Relaxed point defects in PbSe2O5 (P21/c)

Each is one defect in a periodic cell, named by the atoms that it adds and removes. Nearby atoms may have rearranged, and its site needn't be the most stable one. Unless it was free, the lattice is the bulk crystal's, which may come from another functional.

As in place of one Se atom (AsO60Pb12Se23, charge -1), loosely relaxed in r2SCAN+rVV10:
96
Lattice="4.506 9.4364 -0.0001 0.0739 0 11.4851 9.012 -9.4364 -0.0001" pbc="T T T"
O 2.961 -1.46 0.263
O 7.463 -1.461 0.269
O 11.97 -1.435 0.282
O 5.409 -5.572 0.633
O 5.425 3.817 0.648
O 10.023 -5.526 0.682
Se 5.719 -1.356 0.87
Se 10.238 -1.325 0.901
Se 5.717 8.026 0.904
Se 5.801 2.304 1.329
Se 10.285 2.355 1.328
As 1.272 2.276 1.36
O 5.616 6.449 1.434
O 5.582 -2.91 1.479
O 10.127 -2.875 1.532
Pb 8.178 -4.376 1.738
O 7.365 -6.895 1.823
O 2.934 2.464 1.838
O 7.397 2.505 1.8
Pb 3.398 4.894 1.752
Pb 8.031 5.144 1.755
O 6.025 -0.418 2.226
O 10.538 -0.362 2.236
O 1.529 -0.54 2.302
O 5.229 -5.114 3.502
O 5.249 4.327 3.496
O 9.832 -5.078 3.57
O 3.884 -2.189 3.921
Pb 3.224 0.511 3.888
O 8.403 -2.155 3.967
Pb 7.725 0.419 3.962
Pb 12.257 0.451 3.953
O 3.867 7.331 3.962
O 5.684 1.828 4.23
O 10.18 1.825 4.234
O 1.196 1.845 4.328
Se 5.483 -2.355 4.374
Se 10.002 -2.335 4.426
Se 5.477 7.136 4.371
Se 5.571 3.393 4.84
Se 10.066 3.385 4.844
Se 10.097 -6.027 4.925
O 1.364 -0.809 5.09
O 5.844 -0.843 5.076
O 10.373 -0.813 5.1
O 8.346 -6.137 5.498
O 3.84 3.274 5.466
O 8.334 3.266 5.474
O 5.256 -3.272 5.995
O 9.765 -3.222 6.047
O 5.262 6.206 5.998
O 7.753 0.846 6.4
O 3.291 0.85 6.393
O 12.249 0.871 6.411
Se 3.522 -3.376 6.607
Se 8.01 -3.356 6.636
Se 3.537 6.087 6.615
Se 8.119 -7.058 7.111
Se 3.622 2.368 7.09
Se 8.107 2.364 7.09
O 3.428 -1.823 7.246
O 7.891 -1.8 7.261
O 12.43 -1.805 7.27
Pb 1.406 -0.4 7.533
Pb 5.843 -0.411 7.527
Pb 10.39 -0.415 7.538
O 5.229 2.228 7.543
O 9.711 2.2 7.545
O 9.721 -7.242 7.559
O 3.839 5.115 7.943
O 8.325 5.1 7.945
O 8.289 -4.306 7.978
O 3.16 0.4 9.197
O 7.592 0.387 9.239
O 12.113 0.406 9.27
Pb 5.515 -5.129 9.702
O 6.164 -2.521 9.664
O 10.67 -2.474 9.683
Pb 5.492 4.294 9.703
O 6.173 6.947 9.652
Pb 10.085 -5.182 9.814
O 8.002 -6.537 10.024
O 3.477 2.915 9.958
O 7.968 2.896 9.97
Se 7.766 -2.364 10.137
Se 3.265 -2.341 10.133
Se 12.27 -2.34 10.153
Se 7.887 -8.098 10.634
Se 3.339 1.343 10.585
Se 7.869 1.337 10.59
O 8.108 -3.883 10.817
O 3.582 5.556 10.804
O 8.116 5.559 10.795
O 1.643 1.44 11.107
O 6.133 1.416 11.186
O 10.634 1.445 11.206

As in place of one Se atom (AsO60Pb12Se23, charge +1), loosely relaxed in r2SCAN+rVV10:
96
Lattice="4.506 9.4364 -0.0001 0.0739 0 11.4851 9.012 -9.4364 -0.0001" pbc="T T T"
O 2.89 -1.237 0.229
O 11.925 -1.497 0.29
O 7.433 -1.47 0.359
Se 1.134 -1.098 0.576
O 5.466 -5.632 0.745
O 5.555 3.977 0.729
O 9.586 -6.088 0.88
Se 10.188 -1.491 0.864
Se 5.7 -1.392 0.954
Se 10.223 2.216 1.326
O 10.124 -3.083 1.416
As 1.498 2.02 1.403
Se 5.849 2.442 1.424
O 5.636 -2.933 1.619
O 5.502 7.038 1.593
O 1.226 0.219 1.811
O 3.072 2.437 1.812
Pb 3.571 5.138 1.84
O 7.274 -7.136 1.913
Pb 8.058 -4.489 1.874
O 7.453 2.553 1.9
Pb 8.116 5.116 1.883
O 10.401 -0.579 2.26
O 5.933 -0.384 2.279
O 9.834 -7.446 3.266
O 10.041 -4.827 3.535
O 5.344 4.31 3.517
O 5.28 -5.044 3.628
Pb 12.103 0.381 3.859
O 3.921 -2.336 3.981
O 8.351 -2.223 3.997
Pb 3.714 0.277 3.98
Pb 7.802 0.384 4.001
O 3.834 7.213 3.969
O 10.059 1.814 4.2
O 5.678 1.809 4.335
Se 9.97 -2.326 4.423
Se 5.459 7.12 4.379
Se 10.125 -6.205 4.458
Se 5.519 -2.462 4.489
O 1.317 -0.754 4.934
Se 10.071 3.344 4.901
Se 5.6 3.406 4.901
O 5.734 -0.857 5.09
O 10.243 -0.779 5.101
O 8.48 -6.235 5.18
O 3.872 3.379 5.49
O 8.369 3.314 5.578
O 5.29 6.283 6.045
O 5.274 -3.29 6.115
O 9.816 -3.222 6.052
O 3.183 0.927 6.23
O 12.25 0.91 6.365
O 7.802 0.845 6.454
Se 3.501 -3.368 6.693
Se 8.107 -3.401 6.7
Se 3.548 6.099 6.657
Se 8.171 -6.997 6.943
Se 3.61 2.368 7.047
O 3.388 -1.768 7.182
O 12.4 -1.767 7.237
Se 8.131 2.358 7.168
O 7.931 -1.846 7.317
O 9.744 -7.2 7.445
Pb 1.342 -0.396 7.417
O 5.21 2.135 7.48
Pb 5.898 -0.435 7.588
Pb 10.377 -0.417 7.56
O 9.731 2.217 7.641
O 8.469 -4.347 8.03
O 3.881 5.2 8.029
O 8.284 5.235 8.118
O 3.119 0.488 9.057
O 12.123 0.267 9.294
O 7.526 0.412 9.325
O 10.675 -2.63 9.695
O 6.189 -2.532 9.721
Pb 5.542 4.311 9.735
O 6.185 6.937 9.698
O 7.921 -6.604 9.814
Pb 5.52 -5.162 9.769
Pb 9.969 -5.239 9.861
O 3.544 2.939 9.95
O 7.989 2.918 10.046
Se 3.285 -2.316 10.127
Se 7.772 -2.403 10.237
Se 12.269 -2.423 10.15
Se 3.444 1.342 10.467
Se 7.868 -8.117 10.562
Se 7.852 1.359 10.666
O 8.058 -3.944 10.924
O 3.659 -3.754 10.929
O 3.652 5.527 10.893
O 1.747 1.441 11.111
O 10.631 1.416 11.165
O 6.136 1.52 11.299

As in place of one Se atom (AsO60Pb12Se23, atomic moments summing to 0.8 μB), loosely relaxed in r2SCAN+rVV10:
96
Lattice="4.506 9.4364 -0.0001 0.0739 0 11.4851 9.012 -9.4364 -0.0001" pbc="T T T"
O 2.947 -1.454 0.261
O 11.966 -1.477 0.291
O 7.459 -1.45 0.282
O 5.491 -5.589 0.686
O 9.89 -5.62 0.714
O 5.496 3.892 0.68
Se 5.707 8.113 0.83
Se 5.718 -1.351 0.881
Se 10.223 -1.382 0.888
As 1.423 2.285 1.306
Se 10.329 2.31 1.346
Se 5.845 2.361 1.351
O 5.612 -2.906 1.507
O 10.122 -2.936 1.517
O 5.597 6.597 1.54
O 7.418 -6.989 1.844
Pb 8.091 -4.36 1.803
O 3.028 2.471 1.822
O 7.446 2.513 1.819
Pb 3.574 5.088 1.804
Pb 8.089 5.134 1.794
O 1.476 -0.28 2.128
O 6.004 -0.395 2.228
O 10.502 -0.422 2.233
O 5.277 -5.084 3.536
O 5.314 4.361 3.524
O 9.8 -4.981 3.589
O 3.879 -2.18 3.93
Pb 3.254 0.433 3.915
Pb 12.207 0.417 3.943
O 3.865 7.241 3.941
O 8.378 -2.179 3.971
Pb 7.734 0.417 3.963
O 1.153 1.888 4.031
O 5.681 1.84 4.222
O 10.173 1.832 4.221
Se 5.482 -2.341 4.393
Se 9.982 -2.342 4.419
Se 5.471 7.098 4.391
Se 10.082 -6.062 4.829
Se 5.583 3.391 4.862
Se 10.078 3.381 4.865
O 1.311 -0.799 5.039
O 5.825 -0.816 5.077
O 10.334 -0.812 5.094
O 8.354 -6.187 5.441
O 3.838 3.301 5.449
O 8.343 3.275 5.48
O 5.255 -3.239 6.013
O 5.258 6.225 6.028
O 9.768 -3.227 6.052
O 3.186 0.889 6.344
O 7.75 0.851 6.408
O 12.247 0.852 6.405
Se 3.519 -3.366 6.626
Se 8.027 -3.371 6.646
Se 3.52 6.077 6.638
Se 8.111 -7.066 7.08
Se 3.587 2.384 7.059
Se 8.107 2.368 7.097
O 3.392 -1.805 7.234
O 7.892 -1.816 7.269
O 12.4 -1.808 7.268
O 9.707 -7.248 7.545
Pb 1.352 -0.412 7.5
Pb 5.856 -0.417 7.525
Pb 10.362 -0.42 7.53
O 5.187 2.178 7.508
O 9.709 2.2 7.555
O 8.325 -4.321 7.99
O 3.831 5.124 7.977
O 8.334 5.134 7.978
O 3.093 0.375 9.2
O 7.564 0.398 9.259
O 12.099 0.368 9.268
Pb 5.529 -5.14 9.717
O 6.169 -2.53 9.684
O 10.673 -2.548 9.695
Pb 5.513 4.281 9.709
O 6.171 6.881 9.679
Pb 10.002 -5.158 9.76
O 7.967 -6.556 9.973
O 3.489 2.874 9.97
O 7.995 2.898 9.987
Se 3.265 -2.376 10.131
Se 7.766 -2.362 10.157
Se 12.272 -2.382 10.159
Se 7.879 -8.112 10.608
Se 3.382 1.302 10.565
Se 7.871 1.341 10.606
O 8.115 -3.884 10.843
O 3.62 5.532 10.841
O 8.147 5.555 10.832
O 1.655 1.417 11.165
O 10.642 1.424 11.209
O 6.133 1.47 11.212
